Relaxed structures from a DFT study of Ga on Ge's site at the 90° Shockley partial in Ge (Fd-3m)

They can include metastable forms and reference structures, such as a clean host or a free molecule. Learned potentials proposed many of the starting structures, and made any amorphous part.

The defect in the dipole's cell (GaGe575), relaxed in r2SCAN:
576
Lattice="19.6782 -19.7375 0.0104 21.9969 19.7375 -0.0297 0 0 16.0607" pbc="T T T"
Ge 20.502 -16.854 0.014
Ge 22.785 -16.018 0.013
Ge 15.73 -13.567 0.008
Ge 22.692 -13.558 0.009
Ge 18.048 -12.738 0.012
Ge 24.972 -12.693 0.007
Ge 11.005 -10.309 0.013
Ge 18.019 -10.269 0.008
Ge 24.946 -10.249 0.003
Ge 20.341 -9.45 0.007
Ge 20.375 -6.985 0.008
Ge 27.269 -6.991 -0.005
Ge 15.73 -6.161 0.001
Ge 22.699 -6.161 0.003
Ge 29.575 -6.19 0.016
Ge 8.613 -6.147 0.008
Ge 15.834 -3.69 0.003
Ge 22.809 -3.697 0.005
Ge 29.611 -3.744 0.025
Ge 3.83 -2.877 0.021
Ge 18.206 -2.88 0.002
Ge 25.14 -2.872 -0.005
Ge 18.524 -0.426 0.01
Ge 1.127 0.415 0.031
Ge 20.858 0.417 -0.011
Ge 7.672 2.918 -0.005
Ge 21.154 2.871 0.001
Ge 14.358 3.019 0.016
Ge 30.618 3.571 0.011
Ge 23.5 3.7 -0.002
Ge 37.823 3.702 -0.003
Ge 16.66 3.763 0.003
Ge 30.638 6.069 0.021
Ge 16.722 6.2 0.007
Ge 23.613 6.164 -0.001
Ge 32.99 6.921 -0.023
Ge 19.028 7.004 -0.001
Ge 25.955 6.971 -0.002
Ge 25.985 9.442 -0.003
Ge 12.158 9.458 -0.013
Ge 19.049 9.454 0.002
Ge 14.459 10.254 0.023
Ge 21.353 10.28 -0.007
Ge 28.319 10.258 0.007
Ge 21.316 12.74 -0.008
Ge 28.291 12.737 -0.005
Ge 16.722 13.502 -0.013
Ge 23.622 13.563 -0.011
Ge 23.522 16.026 -0.013
Ge 18.894 16.835 -0.015
Ge 3.492 -0.412 0.082
Ge 7.95 0.449 0.072
Ge 14.432 12.686 0.056
Ge 31.921 -2.989 0.161
Ge 13.925 0.64 0.275
Ge 32.487 -0.648 0.664
Ge 11.604 0.648 1.305
Ge 34.792 -0.635 1.721
Ge 11.042 3 1.841
Ge 12.197 -6.085 1.942
Ge 12.234 -3.58 1.875
Ge 24.342 0.408 1.937
Ge 8.716 7.068 1.938
Ge 17.046 -16.852 2.02
Ge 19.34 -16.016 2.025
Ge 19.231 -13.556 2.017
Ge 26.123 -13.525 1.999
Ge 14.497 -12.8 2.014
Ge 21.534 -12.732 2.015
Ge 14.498 -10.302 2.008
Ge 21.501 -10.272 2.011
Ge 28.376 -10.246 1.983
Ge 16.836 -9.465 2.018
Ge 30.691 -9.492 2.003
Ge 9.838 -9.441 2.022
Ge 23.804 -9.438 2.012
Ge 30.683 -7.073 2.009
Ge 16.874 -6.984 2.021
Ge 23.835 -6.984 2.011
Ge 9.844 -6.931 2.011
Ge 19.218 -6.17 2.016
Ge 26.144 -6.166 2.003
Ge 5.033 -3.688 2.034
Ge 19.328 -3.701 2.021
Ge 26.239 -3.711 2.005
Ge 35.223 -3.022 2.01
Ge 21.677 -2.874 2.009
Ge 28.551 -2.906 2.041
Ge 7.356 -2.828 2.043
Ge 14.678 -2.818 1.988
Ge 21.971 -0.418 1.991
Ge 28.817 -0.444 1.956
Ge 17.492 0.422 2.039
Ge 39.367 0.419 1.986
Ge 4.263 2.888 2.014
Ge 17.719 2.88 2.016
Ge 24.653 2.863 1.999
Ge 34.161 3.522 1.983
Ge 27.042 3.645 1.989
Ge 20.04 3.703 2.01
Ge 6.509 3.769 1.98
Ge 13.271 3.897 1.997
Ge 34.153 6.045 1.984
Ge 27.129 6.128 1.997
Ge 20.148 6.162 2.008
Ge 13.299 6.303 2.011
Ge 29.491 6.926 2.034
Ge 15.609 7.033 2.014
Ge 22.467 6.992 2.004
Ge 29.505 9.428 2.017
Ge 15.612 9.462 2.026
Ge 22.502 9.456 2.005
Ge 17.906 10.277 2.01
Ge 24.824 10.278 2.001
Ge 17.866 12.722 2.009
Ge 24.796 12.747 2.001
Ge 20.154 13.555 2.001
Ge 27.117 13.579 2.002
Ge 20.05 16.008 1.992
Ge 22.331 16.847 1.992
Ge 22.014 19.311 2.002
Ge 32.974 -6.285 2.104
Ge 15.178 -0.386 2.086
Ge 4.669 0.435 2.088
Ge 31.687 2.776 2.099
Ge 32.957 -3.863 2.163
Ge 7.083 -0.356 2.197
Ge 31.114 0.357 2.404
Ge 11.741 -0.358 3.608
Ge 35.755 0.351 3.824
Ge 11.13 -2.767 3.91
Ge 38.17 -0.436 3.935
Ge 27.67 0.383 3.935
Ge 9.888 3.854 3.863
Ge 9.872 6.278 3.922
Ge 20.512 -16.849 4.031
Ge 22.792 -16.01 4.032
Ge 15.721 -13.586 4.017
Ge 22.688 -13.557 4.023
Ge 18.042 -12.753 4.021
Ge 24.977 -12.727 4.017
Ge 11.004 -10.309 4.025
Ge 18.018 -10.284 4.02
Ge 24.938 -10.282 4.015
Ge 20.34 -9.461 4.018
Ge 27.231 -9.463 3.998
Ge 13.332 -9.433 4.007
Ge 20.376 -6.997 4.018
Ge 27.235 -7.035 4.009
Ge 13.35 -6.928 3.985
Ge 29.545 -6.303 4.013
Ge 22.695 -6.165 4.016
Ge 8.683 -6.058 4.03
Ge 15.711 -6.133 4.026
Ge 29.572 -3.897 4.025
Ge 36.332 -3.773 4.044
Ge 15.788 -3.65 4.035
Ge 22.804 -3.706 4.013
Ge 8.67 -3.536 4.023
Ge 3.801 -2.886 4.031
Ge 18.183 -2.865 4.029
Ge 25.125 -2.881 4.008
Ge 3.474 -0.422 4.037
Ge 25.355 -0.423 3.983
Ge 1.148 0.424 4.011
Ge 20.874 0.415 4.034
Ge 28.163 2.817 4.033
Ge 35.477 2.824 3.969
Ge 14.292 2.907 3.982
Ge 21.162 2.872 4.016
Ge 7.622 3.017 4.014
Ge 16.604 3.709 4.018
Ge 23.508 3.698 4.004
Ge 37.803 3.681 3.985
Ge 16.699 6.164 4.021
Ge 23.623 6.167 4.007
Ge 32.996 6.918 4.005
Ge 19.009 6.981 4.013
Ge 25.968 6.98 4.001
Ge 12.16 7.072 4.016
Ge 19.038 9.434 4.012
Ge 12.153 9.491 4.022
Ge 26.003 9.461 4.005
Ge 14.468 10.242 4.043
Ge 21.341 10.269 4.012
Ge 28.341 10.298 4.013
Ge 21.307 12.729 4.009
Ge 28.337 12.794 4.006
Ge 16.72 13.521 4.027
Ge 23.61 13.553 4.005
Ge 23.502 16.012 4
Ge 18.9 16.848 3.998
Ge 18.502 -0.41 4.087
Ge 14.034 0.445 4.064
Ge 30.611 3.57 4.148
Ge 30.64 6.077 4.076
Ge 14.45 12.663 4.078
Ge 31.803 -3.002 4.181
Ge 8.049 0.628 4.3
Ge 31.241 -0.646 4.712
Ge 10.359 0.639 5.341
Ge 28.921 -0.64 5.749
Ge 39.347 0.41 5.941
Ge 10.922 2.981 5.871
Ge 17.011 -16.863 6.03
Ge 19.317 -16.03 6.035
Ge 19.219 -13.567 6.033
Ge 26.122 -13.509 6.039
Ge 14.548 -12.747 6.026
Ge 21.525 -12.743 6.032
Ge 14.523 -10.267 6.013
Ge 21.49 -10.284 6.03
Ge 28.384 -10.256 6.001
Ge 23.793 -9.457 6.022
Ge 30.685 -9.459 6.038
Ge 9.837 -9.448 6.035
Ge 16.856 -9.45 6.025
Ge 16.889 -6.979 6.022
Ge 23.816 -7.007 6.025
Ge 30.679 -7.038 6.045
Ge 9.843 -6.941 6.033
Ge 19.23 -6.168 6.024
Ge 26.122 -6.202 6.017
Ge 12.191 -6.094 6.009
Ge 26.184 -3.764 6.021
Ge 5.015 -3.708 6.028
Ge 19.343 -3.705 6.024
Ge 12.22 -3.59 5.984
Ge 28.487 -3.018 6.008
Ge 21.69 -2.874 6.022
Ge 35.17 -2.92 6.029
Ge 7.319 -2.823 6.02
Ge 21.989 -0.42 6.034
Ge 34.892 -0.449 5.953
Ge 24.323 0.423 6.014
Ge 4.272 2.901 6.028
Ge 17.702 2.872 6.029
Ge 24.634 2.877 6.021
Ge 13.232 3.742 5.998
Ge 20.031 3.695 6.019
Ge 27.008 3.684 6.019
Ge 34.312 3.659 6.021
Ge 6.522 3.793 6.043
Ge 34.224 6.137 6.012
Ge 13.267 6.188 6.008
Ge 20.144 6.159 6.021
Ge 27.111 6.156 6.02
Ge 8.732 7.048 5.957
Ge 15.575 6.986 6.03
Ge 22.467 6.983 6.015
Ge 15.595 9.427 6.047
Ge 22.5 9.448 6.016
Ge 29.497 9.45 6.028
Ge 17.897 10.245 6.021
Ge 24.822 10.266 6.013
Ge 17.87 12.689 6.018
Ge 24.79 12.734 6.01
Ge 20.15 13.556 6.015
Ge 27.108 13.564 6.011
Ge 20.056 16.016 6.01
Ge 22.339 16.852 6.009
Ge 22.035 19.32 5.982
Ge 32.979 -6.265 6.089
Ge 32.951 -3.842 6.143
Ge 14.632 -2.817 6.067
Ge 6.803 -0.384 6.129
Ge 4.501 0.432 6.068
Ge 17.32 0.427 6.096
Ge 31.985 2.8 6.136
Ge 29.467 6.961 6.051
Ge 14.894 -0.348 6.204
Ge 32.612 0.387 6.436
Ge 10.228 -0.391 7.62
Ge 10.852 -2.804 7.916
Ge 27.953 0.346 7.855
Ge 36.036 0.382 7.928
Ge 9.89 3.841 7.912
Ge 20.504 -16.853 8.043
Ge 22.787 -16.018 8.042
Ge 15.729 -13.566 8.042
Ge 22.693 -13.558 8.039
Ge 18.048 -12.739 8.043
Ge 24.973 -12.692 8.037
Ge 11.006 -10.301 8.046
Ge 18.018 -10.27 8.039
Ge 24.947 -10.248 8.033
Ge 13.342 -9.458 8.024
Ge 20.34 -9.45 8.037
Ge 27.249 -9.43 8.009
Ge 13.376 -6.969 8
Ge 20.374 -6.986 8.038
Ge 27.27 -6.989 8.025
Ge 15.73 -6.161 8.032
Ge 22.698 -6.162 8.034
Ge 29.577 -6.187 8.047
Ge 8.613 -6.146 8.039
Ge 36.32 -3.794 8.013
Ge 8.529 -3.669 8.028
Ge 15.834 -3.691 8.033
Ge 22.807 -3.698 8.035
Ge 18.206 -2.88 8.032
Ge 25.139 -2.874 8.026
Ge 18.523 -0.426 8.04
Ge 25.527 -0.429 7.959
Ge 38.34 -0.433 7.986
Ge 20.857 0.416 8.02
Ge 28.208 2.816 7.987
Ge 35.515 2.821 8.038
Ge 7.673 2.918 8.026
Ge 21.15 2.871 8.03
Ge 14.357 3.019 8.047
Ge 23.494 3.701 8.027
Ge 37.822 3.703 8.025
Ge 16.659 3.763 8.035
Ge 30.646 6.086 8.044
Ge 16.722 6.2 8.038
Ge 23.611 6.165 8.028
Ge 9.864 6.264 7.966
Ge 32.997 6.929 8.021
Ge 12.164 7.037 8.01
Ge 19.027 7.004 8.029
Ge 25.952 6.974 8.03
Ge 25.983 9.445 8.026
Ge 12.158 9.459 8.018
Ge 19.049 9.453 8.032
Ge 21.353 10.281 8.024
Ge 28.316 10.263 8.037
Ge 21.316 12.74 8.022
Ge 28.29 12.741 8.024
Ge 16.721 13.507 8.016
Ge 23.622 13.564 8.02
Ge 23.523 16.026 8.018
Ge 18.894 16.835 8.015
Ge 29.612 -3.741 8.057
Ge 3.83 -2.876 8.051
Ge 3.493 -0.412 8.112
Ge 1.127 0.415 8.061
Ge 7.95 0.449 8.102
Ge 30.624 3.581 8.066
Ge 14.46 10.254 8.053
Ge 14.433 12.687 8.087
Ge 31.923 -2.978 8.186
Ge 13.925 0.64 8.305
Ge 32.482 -0.635 8.72
Ge 11.604 0.648 9.335
Ge 34.795 -0.627 9.763
Ge 12.234 -3.58 9.905
Ge 11.042 3 9.873
Ge 17.048 -16.851 10.049
Ge 19.231 -13.556 10.047
Ge 26.123 -13.525 10.029
Ge 14.498 -12.799 10.049
Ge 21.535 -12.731 10.044
Ge 14.499 -10.301 10.041
Ge 21.501 -10.272 10.041
Ge 28.376 -10.246 10.013
Ge 16.837 -9.465 10.049
Ge 30.691 -9.491 10.033
Ge 23.805 -9.437 10.042
Ge 30.683 -7.072 10.04
Ge 23.835 -6.984 10.041
Ge 9.844 -6.93 10.042
Ge 19.218 -6.17 10.047
Ge 26.144 -6.165 10.034
Ge 12.197 -6.085 9.973
Ge 26.239 -3.711 10.037
Ge 35.221 -3.019 10.042
Ge 21.677 -2.874 10.04
Ge 14.678 -2.817 10.018
Ge 21.972 -0.418 10.021
Ge 28.816 -0.445 9.995
Ge 24.344 0.408 9.969
Ge 39.366 0.419 10.019
Ge 4.263 2.888 10.045
Ge 17.719 2.88 10.046
Ge 24.654 2.864 10.019
Ge 34.163 3.523 10.04
Ge 27.042 3.646 10.017
Ge 20.04 3.703 10.041
Ge 6.509 3.769 10.011
Ge 13.271 3.897 10.028
Ge 34.154 6.047 10.027
Ge 27.129 6.129 10.024
Ge 20.148 6.162 10.038
Ge 13.299 6.303 10.042
Ge 15.609 7.033 10.045
Ge 22.467 6.992 10.035
Ge 8.716 7.069 9.969
Ge 29.505 9.428 10.039
Ge 22.502 9.456 10.035
Ge 17.906 10.278 10.039
Ge 24.824 10.278 10.033
Ge 17.866 12.723 10.037
Ge 24.797 12.747 10.031
Ge 20.154 13.555 10.031
Ge 27.117 13.579 10.033
Ge 20.05 16.008 10.023
Ge 22.331 16.847 10.023
Ge 22.014 19.311 10.032
Ge 19.342 -16.015 10.051
Ge 9.838 -9.44 10.056
Ge 16.874 -6.984 10.052
Ge 32.973 -6.281 10.131
Ge 5.034 -3.688 10.065
Ge 19.329 -3.701 10.051
Ge 28.551 -2.906 10.074
Ge 7.356 -2.828 10.073
Ge 15.178 -0.386 10.116
Ge 4.669 0.435 10.118
Ge 17.492 0.422 10.07
Ge 29.491 6.928 10.067
Ge 15.612 9.462 10.057
Ge 32.954 -3.858 10.193
Ge 7.083 -0.356 10.227
Ge 31.688 2.781 10.153
Ge 31.107 0.361 10.46
Ge 11.741 -0.359 11.638
Ge 11.13 -2.767 11.94
Ge 35.755 0.357 11.872
Ge 9.887 3.854 11.893
Ge 24.976 -12.728 12.047
Ge 24.937 -10.282 12.045
Ge 20.341 -9.459 12.049
Ge 27.231 -9.464 12.029
Ge 13.331 -9.433 12.039
Ge 20.377 -6.995 12.049
Ge 27.234 -7.036 12.04
Ge 13.35 -6.928 12.015
Ge 29.543 -6.303 12.045
Ge 22.696 -6.164 12.047
Ge 22.805 -3.704 12.044
Ge 25.127 -2.879 12.039
Ge 25.361 -0.42 12.015
Ge 38.167 -0.436 11.967
Ge 1.147 0.424 12.042
Ge 27.673 0.395 11.971
Ge 35.489 2.833 12.025
Ge 14.293 2.907 12.012
Ge 21.167 2.872 12.045
Ge 7.621 3.017 12.045
Ge 16.605 3.709 12.049
Ge 23.515 3.697 12.032
Ge 37.81 3.682 12.012
Ge 23.625 6.166 12.036
Ge 9.872 6.278 11.953
Ge 32.99 6.913 12.048
Ge 19.01 6.981 12.043
Ge 25.97 6.977 12.032
Ge 12.16 7.072 12.046
Ge 19.039 9.434 12.042
Ge 26.004 9.458 12.034
Ge 21.342 10.269 12.043
Ge 28.343 10.292 12.043
Ge 21.307 12.728 12.039
Ge 28.338 12.789 12.035
Ge 23.611 13.553 12.036
Ge 23.502 16.012 12.03
Ge 18.9 16.848 12.029
Ge 20.51 -16.849 12.061
Ge 22.791 -16.01 12.062
Ge 15.723 -13.584 12.052
Ge 22.687 -13.558 12.053
Ge 18.043 -12.751 12.052
Ge 11.004 -10.314 12.057
Ge 18.02 -10.282 12.051
Ge 8.683 -6.059 12.061
Ge 15.712 -6.132 12.057
Ge 29.572 -3.897 12.059
Ge 36.334 -3.777 12.074
Ge 15.789 -3.65 12.065
Ge 8.67 -3.537 12.054
Ge 3.801 -2.887 12.062
Ge 18.183 -2.864 12.06
Ge 3.474 -0.422 12.067
Ge 18.503 -0.41 12.117
Ge 14.034 0.445 12.095
Ge 20.876 0.415 12.064
Ge 28.171 2.83 12.05
Ge 30.633 6.062 12.096
Ge 16.7 6.164 12.051
Ge 12.152 9.491 12.052
Ge 14.467 10.244 12.072
Ge 14.448 12.667 12.107
Ge 16.721 13.519 12.054
Ge 31.801 -3.001 12.209
Ge 30.607 3.566 12.203
Ge 8.048 0.628 12.33
Ge 31.271 -0.647 12.766
Ge 10.359 0.638 13.372
Ge 28.934 -0.63 13.78
Ge 10.921 2.981 13.902
Ge 14.529 -10.26 14.043
Ge 28.383 -10.257 14.032
Ge 26.122 -6.2 14.048
Ge 12.191 -6.094 14.039
Ge 12.221 -3.591 14.015
Ge 28.489 -3.009 14.038
Ge 7.319 -2.824 14.05
Ge 34.882 -0.47 13.989
Ge 24.325 0.425 14.044
Ge 39.346 0.409 13.973
Ge 34.281 3.649 14.043
Ge 13.232 3.742 14.029
Ge 20.037 3.695 14.049
Ge 27.014 3.681 14.048
Ge 34.24 6.123 14.041
Ge 13.267 6.188 14.038
Ge 8.731 7.047 13.988
Ge 22.47 6.981 14.046
Ge 22.502 9.446 14.047
Ge 24.824 10.264 14.044
Ge 17.87 12.688 14.048
Ge 24.791 12.733 14.04
Ge 20.15 13.555 14.045
Ge 27.11 13.56 14.041
Ge 20.056 16.015 14.04
Ge 22.339 16.851 14.039
Ge 22.034 19.32 14.012
Ge 17.012 -16.862 14.061
Ge 19.317 -16.03 14.066
Ge 19.219 -13.567 14.064
Ge 26.121 -13.509 14.069
Ge 14.548 -12.735 14.056
Ge 21.524 -12.743 14.062
Ge 21.49 -10.283 14.06
Ge 23.794 -9.456 14.052
Ge 30.684 -9.46 14.068
Ge 9.837 -9.45 14.066
Ge 16.859 -9.443 14.055
Ge 16.892 -6.974 14.053
Ge 23.817 -7.006 14.055
Ge 30.679 -7.039 14.075
Ge 9.843 -6.944 14.064
Ge 32.978 -6.263 14.119
Ge 19.233 -6.165 14.055
Ge 26.188 -3.762 14.051
Ge 5.016 -3.71 14.058
Ge 19.345 -3.702 14.055
Ge 21.691 -2.872 14.053
Ge 35.176 -2.93 14.06
Ge 14.632 -2.817 14.098
Ge 21.991 -0.418 14.064
Ge 4.5 0.432 14.099
Ge 17.321 0.427 14.126
Ge 4.269 2.901 14.059
Ge 17.706 2.873 14.059
Ge 24.641 2.879 14.051
Ge 6.52 3.792 14.073
Ge 20.146 6.159 14.051
Ge 27.116 6.153 14.05
Ge 15.575 6.988 14.059
Ge 29.473 6.954 14.08
Ge 15.595 9.429 14.076
Ge 29.498 9.443 14.059
Ge 17.897 10.245 14.051
Ge 32.951 -3.842 14.173
Ge 6.803 -0.385 14.159
Ge 14.895 -0.348 14.234
Ga 31.973 2.804 14.163
Ge 32.641 0.422 14.473
Ge 10.228 -0.391 15.651
Ge 10.852 -2.804 15.946
Ge 27.953 0.358 15.882
Ge 9.889 3.841 15.942
Ge 27.248 -9.432 16.039
Ge 13.376 -6.97 16.031
Ge 36.323 -3.801 16.043
Ge 25.529 -0.426 15.989
Ge 38.337 -0.434 16.017
Ge 36.036 0.383 15.951
Ge 28.211 2.828 16.028
Ge 35.52 2.828 16.038
Ge 9.864 6.263 15.997
Ge 12.164 7.037 16.04
Ge 13.34 -9.459 16.052
Ge 8.529 -3.67 16.059
